Relaxed structures from a DFT study of HCN adsorbed on Al-terminated RuAl(100)

They can include metastable forms and reference structures, such as a clean host or a free molecule. Learned potentials proposed many of the starting structures, and made any amorphous part.

A slab (Al48CHNRu36), relaxed in rev-vdW-DF2 with the first 48 atoms held:
87
Lattice="10.7907 0 0 -4.1503 9.9606 0 0 0 25" pbc="T T F"
Al 0 0 6
Al 4.15 0.83 6
Al 8.3 1.66 6
Al 1.66 2.49 6
Al 5.81 3.32 6
Al -0.83 4.15 6
Al 3.32 4.98 6
Al 7.471 5.81 6
Al 0.83 6.64 6
Al 4.98 7.471 6
Al -1.66 8.3 6
Al 2.49 9.131 6
Ru 2.075 0.415 7.496
Ru 6.225 1.245 7.496
Ru -0.415 2.075 7.496
Ru 3.735 2.905 7.496
Ru 7.886 3.735 7.496
Ru 1.245 4.565 7.496
Ru 5.395 5.395 7.496
Ru -1.245 6.225 7.496
Ru 2.905 7.056 7.496
Ru 7.055 7.886 7.496
Ru 0.415 8.716 7.496
Ru 4.565 9.546 7.496
Al 0 0 8.993
Al 4.15 0.83 8.993
Al 8.3 1.66 8.993
Al 1.66 2.49 8.993
Al 5.81 3.32 8.993
Al -0.83 4.15 8.993
Al 3.32 4.98 8.993
Al 7.471 5.81 8.993
Al 0.83 6.64 8.993
Al 4.98 7.471 8.993
Al -1.66 8.3 8.993
Al 2.49 9.131 8.993
Ru 2.075 0.415 10.489
Ru 6.225 1.245 10.489
Ru -0.415 2.075 10.489
Ru 3.735 2.905 10.489
Ru 7.886 3.735 10.489
Ru 1.245 4.565 10.489
Ru 5.395 5.395 10.489
Ru -1.245 6.225 10.489
Ru 2.905 7.056 10.489
Ru 7.055 7.886 10.489
Ru 0.415 8.716 10.489
Ru 4.565 9.546 10.489
Al -0.003 0.006 11.973
Al 4.155 0.84 11.996
Al 8.297 1.642 11.988
Al 1.658 2.488 11.974
Al 5.796 3.311 11.983
Al -0.813 4.147 11.954
Al 3.325 4.962 11.96
Al 7.465 5.825 11.951
Al 0.828 6.639 11.953
Al 4.985 7.482 11.966
Al -1.667 8.307 11.958
Al 2.498 9.142 11.974
Ru 7.89 3.741 13.43
Ru 2.07 0.416 13.535
Ru 3.758 2.897 13.546
Ru 1.24 4.57 13.524
Ru 5.399 5.406 13.527
Ru -1.245 6.228 13.497
Ru 2.913 7.019 13.486
Ru 7.059 7.888 13.524
Ru 0.408 8.717 13.485
Ru -0.422 2.08 13.55
Ru 4.556 9.571 13.572
Ru 6.22 1.232 13.664
Al 1.668 2.507 14.784
Al -0.86 4.163 14.773
Al 3.317 4.958 14.786
Al 7.49 5.791 14.766
Al 0.824 6.658 14.77
Al 4.983 7.481 14.777
Al -1.646 8.295 14.78
Al 2.509 8.999 14.77
Al 6.642 9.954 14.798
Al 4.03 0.822 14.938
Al 8.351 1.722 14.916
Al 5.821 3.433 14.878
N 6.61 1.949 15.803
C 5.761 0.884 15.917
H 2.053 9.952 16.477

A slab (Al48CHNRu36), relaxed in rev-vdW-DF2 with the first 48 atoms held:
87
Lattice="10.7907 0 0 -4.1503 9.9606 0 0 0 25" pbc="T T F"
Al 0 0 6
Al 4.15 0.83 6
Al 8.3 1.66 6
Al 1.66 2.49 6
Al 5.81 3.32 6
Al -0.83 4.15 6
Al 3.32 4.98 6
Al 7.471 5.81 6
Al 0.83 6.64 6
Al 4.98 7.471 6
Al -1.66 8.3 6
Al 2.49 9.131 6
Ru 2.075 0.415 7.496
Ru 6.225 1.245 7.496
Ru -0.415 2.075 7.496
Ru 3.735 2.905 7.496
Ru 7.886 3.735 7.496
Ru 1.245 4.565 7.496
Ru 5.395 5.395 7.496
Ru -1.245 6.225 7.496
Ru 2.905 7.056 7.496
Ru 7.055 7.886 7.496
Ru 0.415 8.716 7.496
Ru 4.565 9.546 7.496
Al 0 0 8.993
Al 4.15 0.83 8.993
Al 8.3 1.66 8.993
Al 1.66 2.49 8.993
Al 5.81 3.32 8.993
Al -0.83 4.15 8.993
Al 3.32 4.98 8.993
Al 7.471 5.81 8.993
Al 0.83 6.64 8.993
Al 4.98 7.471 8.993
Al -1.66 8.3 8.993
Al 2.49 9.131 8.993
Ru 2.075 0.415 10.489
Ru 6.225 1.245 10.489
Ru -0.415 2.075 10.489
Ru 3.735 2.905 10.489
Ru 7.886 3.735 10.489
Ru 1.245 4.565 10.489
Ru 5.395 5.395 10.489
Ru -1.245 6.225 10.489
Ru 2.905 7.056 10.489
Ru 7.055 7.886 10.489
Ru 0.415 8.716 10.489
Ru 4.565 9.546 10.489
Al 4.147 0.827 11.991
Al 8.28 1.664 11.96
Al 1.681 2.466 11.97
Al 5.812 3.33 11.987
Al -0.86 4.16 11.97
Al 3.329 4.969 11.988
Al 7.468 5.806 11.991
Al 0.816 6.644 11.988
Al 5.003 7.465 11.961
Al -1.652 8.306 11.987
Al 2.476 9.149 11.961
Al -4.139 9.943 11.96
Ru -0.424 2.061 13.437
Ru 1.219 4.525 13.4
Ru 2.914 7.068 13.442
Ru 6.229 1.251 13.53
Ru 7.059 7.891 13.53
Ru 4.563 9.542 13.513
Ru 2.072 0.429 13.562
Ru 3.711 2.936 13.57
Ru 7.9 3.738 13.562
Ru 5.371 5.399 13.567
Ru -1.207 6.214 13.571
Ru 0.428 8.694 13.567
Al -0.012 0.027 14.782
Al 4.155 0.844 14.797
Al 8.33 1.66 14.783
Al 5.798 3.322 14.806
Al 7.481 5.82 14.797
Al 4.966 7.475 14.787
Al -1.654 8.29 14.806
Al 2.5 9.119 14.787
Al 1.62 2.511 14.902
Al -0.795 4.121 14.901
Al 3.249 5.049 14.986
Al 0.921 6.601 14.986
N 0.918 4.075 15.717
C 1.683 5.223 16.279
H 1.7 5.25 17.382

A slab (Al48CHNRu36), relaxed in rev-vdW-DF2 with the first 48 atoms held:
87
Lattice="10.7907 0 0 -4.1503 9.9606 0 0 0 25" pbc="T T F"
Al 0 0 6
Al 4.15 0.83 6
Al 8.3 1.66 6
Al 1.66 2.49 6
Al 5.81 3.32 6
Al -0.83 4.15 6
Al 3.32 4.98 6
Al 7.471 5.81 6
Al 0.83 6.64 6
Al 4.98 7.471 6
Al -1.66 8.3 6
Al 2.49 9.131 6
Ru 2.075 0.415 7.496
Ru 6.225 1.245 7.496
Ru -0.415 2.075 7.496
Ru 3.735 2.905 7.496
Ru 7.886 3.735 7.496
Ru 1.245 4.565 7.496
Ru 5.395 5.395 7.496
Ru -1.245 6.225 7.496
Ru 2.905 7.056 7.496
Ru 7.055 7.886 7.496
Ru 0.415 8.716 7.496
Ru 4.565 9.546 7.496
Al 0 0 8.993
Al 4.15 0.83 8.993
Al 8.3 1.66 8.993
Al 1.66 2.49 8.993
Al 5.81 3.32 8.993
Al -0.83 4.15 8.993
Al 3.32 4.98 8.993
Al 7.471 5.81 8.993
Al 0.83 6.64 8.993
Al 4.98 7.471 8.993
Al -1.66 8.3 8.993
Al 2.49 9.131 8.993
Ru 2.075 0.415 10.489
Ru 6.225 1.245 10.489
Ru -0.415 2.075 10.489
Ru 3.735 2.905 10.489
Ru 7.886 3.735 10.489
Ru 1.245 4.565 10.489
Ru 5.395 5.395 10.489
Ru -1.245 6.225 10.489
Ru 2.905 7.056 10.489
Ru 7.055 7.886 10.489
Ru 0.415 8.716 10.489
Ru 4.565 9.546 10.489
Al 4.155 0.837 11.977
Al 8.301 1.653 11.971
Al 1.671 2.494 11.974
Al 5.801 3.305 11.98
Al -0.824 4.152 11.97
Al 3.314 4.978 11.971
Al 7.481 5.826 11.979
Al 0.818 6.638 11.976
Al 4.979 7.477 11.97
Al -1.663 8.296 11.977
Al 2.49 9.142 11.974
Al 6.643 9.948 11.975
Ru 2.079 0.416 13.528
Ru -0.404 2.067 13.527
Ru 7.87 3.754 13.468
Ru 1.241 4.566 13.535
Ru 5.419 5.388 13.467
Ru 2.894 7.062 13.527
Ru 0.414 8.72 13.528
Ru 4.568 9.541 13.534
Ru 6.226 1.272 13.555
Ru 3.76 2.917 13.555
Ru -1.273 6.217 13.554
Ru 7.059 7.856 13.555
Al 4.157 0.84 14.807
Al 8.301 1.694 14.776
Al 1.678 2.498 14.795
Al -0.869 4.137 14.784
Al 3.352 4.993 14.777
Al 0.811 6.636 14.794
Al 4.983 7.429 14.784
Al -1.659 8.302 14.802
Al 2.491 9.149 14.795
Al 6.644 9.942 14.794
Al 5.833 3.354 14.995
Al 7.45 5.779 15.06
N 6.241 3.97 16.762
C 6.941 5.019 16.922
H 7.172 5.368 17.956
